Relaxed structures: C2/c GdNbO4(010) on P42/nmc HfO2(100)

2 cells of GdNbO4(010) on 3 of HfO2(100), with [001] along [001]; the film is strained by +4.8% and −2.8% in the plane and +0.0% along its normal. The learned potential PET-MAD placed the film on the substrate, for up to three pairs of terminations. DFT then relaxed up to 6 Å on each side of the interface, with the rest of the substrate held and the rest of the film rigid, and the same atoms of each slab alone.

The strained slab of C2/c GdNbO4(010) alone (16 Gd, 16 Nb and 64 O atoms), relaxed in r2SCAN+rVV10:
96
Lattice="0 5.1523 0 -10.6927 0 0 0 0 34.56" pbc="T T F"
O -9.788 1.347 6.757
O -4.442 1.347 6.757
O -6.487 3.622 6.757
O -1.14 3.622 6.757
Gd -8.137 5.061 7.679
Gd -2.791 5.061 7.679
Nb -5.464 2.485 7.76
Nb -0.118 2.485 7.76
O -6.833 1.437 8.626
O -1.487 1.437 8.626
O -9.441 3.532 8.626
O -4.095 3.532 8.626
O -9.524 0.912 9.424
O -4.178 0.912 9.424
O -6.75 4.057 9.424
O -1.404 4.057 9.424
Gd -8.138 2.485 10.411
Gd -2.792 2.485 10.411
Nb -5.465 5.061 10.362
Nb -0.118 5.062 10.362
O -6.395 1.178 11.371
O -1.049 1.178 11.371
O -9.881 3.793 11.372
O -4.535 3.793 11.372
O -9.067 1.205 12.187
O -3.721 1.205 12.187
O -7.209 3.765 12.187
O -1.863 3.765 12.187
Gd -5.466 2.486 13.139
Gd -0.119 2.486 13.139
Nb -8.139 5.062 13.182
Nb -2.792 5.062 13.182
O -6.805 0.825 14.135
O -1.459 0.825 14.135
O -9.469 4.143 14.138
O -4.123 4.143 14.138
O -9.469 1.57 14.917
O -4.123 1.57 14.917
O -6.806 3.399 14.92
O -1.459 3.399 14.92
Nb -8.139 2.486 15.877
Nb -2.793 2.486 15.877
Gd -5.465 5.062 15.916
Gd -0.119 5.062 15.916
O -7.207 1.187 16.867
O -1.861 1.187 16.867
O -9.071 3.783 16.869
O -3.724 3.783 16.869
O -9.882 1.189 17.693
O -4.536 1.189 17.693
O -6.394 3.781 17.693
O -1.048 3.781 17.693
Gd -8.139 5.062 18.645
Gd -2.793 5.062 18.645
Nb -5.465 2.486 18.688
Nb -0.119 2.486 18.688
O -6.796 1.567 19.644
O -1.449 1.567 19.644
O -9.479 3.402 19.641
O -4.132 3.402 19.641
O -9.479 0.823 20.426
O -4.133 0.823 20.426
O -6.796 4.146 20.423
O -1.45 4.146 20.423
Gd -8.138 2.486 21.422
Gd -2.792 2.486 21.422
Nb -5.466 5.062 21.383
Nb -0.12 5.062 21.383
O -6.397 1.207 22.375
O -1.051 1.207 22.375
O -9.88 3.763 22.373
O -4.534 3.763 22.373
O -9.066 1.198 23.17
O -3.719 1.198 23.17
O -7.211 3.772 23.169
O -1.865 3.772 23.169
Gd -5.465 2.486 24.129
Gd -0.118 2.486 24.129
Nb -8.137 5.062 24.163
Nb -2.791 5.062 24.163
O -6.832 0.902 25.092
O -1.486 0.902 25.092
O -9.44 4.068 25.092
O -4.093 4.068 25.092
O -9.508 1.451 25.91
O -4.162 1.451 25.91
O -6.762 3.519 25.912
O -1.416 3.519 25.912
Nb -8.138 2.487 26.788
Nb -2.792 2.487 26.788
Gd -5.464 5.063 26.794
Gd -0.117 5.063 26.794
O -7.094 1.334 27.759
O -1.747 1.334 27.759
O -9.179 3.645 27.759
O -3.832 3.645 27.759
